Relaxed point defects in Zn2Be8PoTe9 (Cm)

Each is one defect in a periodic cell, named by the atoms that it adds and removes. Nearby atoms may have rearranged, and its site needn't be the most stable one. Unless it was free, the lattice is the bulk crystal's, which may come from another functional.

One interstitial H atom (Be24HPo3Te27Zn6, charge +1), loosely relaxed in r2SCAN+rVV10:
61
Lattice="3.1419 0 -11.0707 0 12.1765 0 10.5699 6.0883 -0.0105" pbc="T T T"
Zn 3.123 0.069 -10.87
Zn 3.09 4.005 -10.772
Zn 3.065 8.406 -10.71
Te 11.213 6.064 -10.165
Te 11.18 14.17 -10.157
Te 11.185 10.124 -10.149
Be 7.058 4.033 -9.975
Be 7.061 8.089 -9.989
Be 7.05 12.152 -9.972
Te 4.846 4.033 -8.913
Te 4.848 8.078 -8.925
Te 4.83 12.153 -8.939
Be 10.912 8.082 -8.802
Be 10.911 12.142 -8.787
Be 10.911 16.219 -8.8
Te 8.582 4.036 -8.057
Te 8.578 8.081 -8.067
Te 8.578 12.151 -8.057
Be 4.383 1.994 -7.625
Be 4.378 6.053 -7.615
Be 4.382 10.128 -7.629
Te 2.013 1.994 -6.949
Te 2.013 6.061 -6.943
Te 2.013 10.118 -6.946
Be 8.175 10.113 -6.751
Be 8.189 6.064 -6.726
Be 8.186 14.182 -6.735
Te 5.937 6.07 -5.726
Te 5.929 10.123 -5.73
Te 5.937 14.172 -5.73
Be 1.619 4.023 -5.621
Be 1.624 8.089 -5.606
Be 1.614 12.146 -5.601
Te 9.827 10.088 -4.982
Te 9.839 14.19 -4.955
Te 9.833 6.057 -4.941
Be 5.518 4.029 -4.424
Be 5.496 8.098 -4.403
Be 5.484 12.151 -4.405
Te 3.194 4.002 -3.693
Te 3.164 8.09 -3.657
Te 3.158 12.149 -3.654
Zn 9.228 12.136 -3.551
Zn 9.299 8.082 -3.432
Zn 9.289 16.203 -3.435
Te 6.914 4.031 -2.404
Be 2.957 6.03 -2.352
Te 6.917 8.09 -2.4
Te 6.911 12.148 -2.402
Be 2.876 2.003 -2.291
Be 2.882 10.119 -2.287
Po 0.556 5.849 -1.607
Po 0.521 2.082 -1.453
Po 0.52 10.223 -1.464
H 0.481 7.609 -1.174
Be 6.583 6.063 -1.053
Be 6.574 10.116 -1.056
Be 6.566 14.185 -1.068
Te 4.265 6.056 -0.275
Te 4.267 10.12 -0.262
Te 4.264 14.178 -0.261

One interstitial H atom (Be24HPo3Te27Zn6, charge -1), loosely relaxed in r2SCAN+rVV10:
61
Lattice="3.1419 0 -11.0707 0 12.1765 0 10.5699 6.0883 -0.0105" pbc="T T T"
Zn 3.119 0.088 -10.987
Zn 13.685 10.055 -11.002
Zn 13.604 14.208 -10.874
Te 11.223 6.083 -10.178
Te 11.22 10.154 -10.177
Te 11.152 14.205 -10.198
Be 7.035 8.113 -9.975
Be 7.016 4.101 -9.908
Be 7.018 12.139 -9.915
Te 4.767 4.072 -8.954
Te 4.808 8.116 -8.971
Te 4.774 12.161 -8.95
Be 10.921 8.119 -8.838
Be 10.93 12.225 -8.838
Be 10.936 16.188 -8.84
Te 8.593 8.12 -8.078
Te 8.595 4.071 -8.043
Te 8.587 12.162 -8.043
Be 4.346 6.106 -7.664
Be 4.339 10.129 -7.666
Be 4.372 2.03 -7.649
Te 2.001 2.037 -6.947
Te 1.99 6.088 -6.946
Te 1.984 10.142 -6.939
Be 8.206 6.104 -6.734
Be 8.206 10.133 -6.729
Be 8.171 14.207 -6.735
Te 5.932 6.137 -5.8
Te 5.927 10.1 -5.805
Te 5.913 14.199 -5.746
Be 1.592 4.066 -5.599
Be 12.156 6.089 -5.62
Be 1.593 8.113 -5.603
Te 9.809 6.108 -4.928
Te 9.811 10.121 -4.923
Te 9.81 14.209 -4.946
Be 5.499 4.144 -4.488
Be 5.495 12.086 -4.48
Be 5.477 8.121 -4.418
Te 3.183 4.125 -3.708
Te 3.149 8.121 -3.659
Te 3.174 12.104 -3.718
Zn 9.317 12.175 -3.423
Zn 9.318 16.24 -3.419
Zn 9.324 8.113 -3.319
H 4.953 14.206 -2.858
Be 3.565 2.027 -2.465
Te 6.889 4.133 -2.473
Te 6.895 12.101 -2.471
Te 6.884 8.116 -2.4
Be 2.822 6.099 -2.296
Be 2.823 10.139 -2.29
Be 5.888 14.204 -1.776
Po 0.678 2.025 -1.532
Po 0.493 6.102 -1.422
Po 0.495 10.134 -1.421
Be 6.556 6.097 -1.041
Be 6.555 10.137 -1.041
Te 4.239 6.083 -0.266
Te 4.241 10.145 -0.259
Te 4.194 14.21 -0.079
